Relaxed crystal structures

SnSe2 (I-42d), relaxed in r2SCAN:
{"group": "I-42d", "cell": {"a": 6.094, "c": 10.502}, "sites": [["Sn", "4a", 0, 0, 0], ["Se", "8d", 0.2567, 0.25, 0.125]]}
